Relaxed surfaces of ScSb (Fm-3m)

Miller indices refer to the conventional cell with roughly a = 5.9 Å. A slab's termination, or an adsorbate's site, needn't be the most stable one. Unless it was free, the lattice is the bulk crystal's, which may come from another functional.

A (100) slab with O added as an adsorbate (1 O, 6 Sb and 6 Sc atoms), relaxed in r2SCAN with the first 8 atoms held:
13
Lattice="4.1595 4.1595 0 -4.1595 4.1595 0 0 0 20.7825" pbc="T T F"
Sb -2.08 2.08 6.102
Sb 2.08 2.08 6.102
Sc 0 0 6.311
Sc 0 4.16 6.311
Sb 0 0 9.141
Sc -2.08 2.08 9.141
Sc 2.08 2.08 9.141
Sb 0 4.16 9.141
Sc 0.094 4.572 12.021
Sc 0.094 7.906 12.021
Sb -1.619 2.08 12.084
Sb 1.529 2.08 12.258
O -0.511 6.239 12.865

A (100) slab with O added as an adsorbate (1 O, 6 Sb and 6 Sc atoms), relaxed in r2SCAN with the first 8 atoms held:
13
Lattice="4.1595 4.1595 0 -4.1595 4.1595 0 0 0 20.7825" pbc="T T F"
Sb -2.08 2.08 6.102
Sb 2.08 2.08 6.102
Sc 0 0 6.311
Sc 0 4.16 6.311
Sb 0 0 9.141
Sc -2.08 2.08 9.141
Sc 2.08 2.08 9.141
Sb 0 4.16 9.141
Sc 0 0.424 12.036
Sc 0 3.747 12.036
Sb -1.492 6.246 12.193
Sb 1.492 6.246 12.193
O 0 2.085 12.97

A (100) slab (6 Sb and 6 Sc atoms), relaxed in r2SCAN with the first 8 atoms held:
12
Lattice="4.1595 4.1595 0 -4.1595 4.1595 0 0 0 20.7825" pbc="T T F"
Sb -2.08 2.08 6.102
Sb 2.08 2.08 6.102
Sc 0 0 6.311
Sc 0 4.16 6.311
Sb 0 0 9.141
Sc -2.08 2.08 9.141
Sc 2.08 2.08 9.141
Sb 0 4.16 9.141
Sc -0.005 4.159 11.971
Sc 4.155 4.16 11.971
Sb 2.075 2.08 12.18
Sb 2.074 6.239 12.179
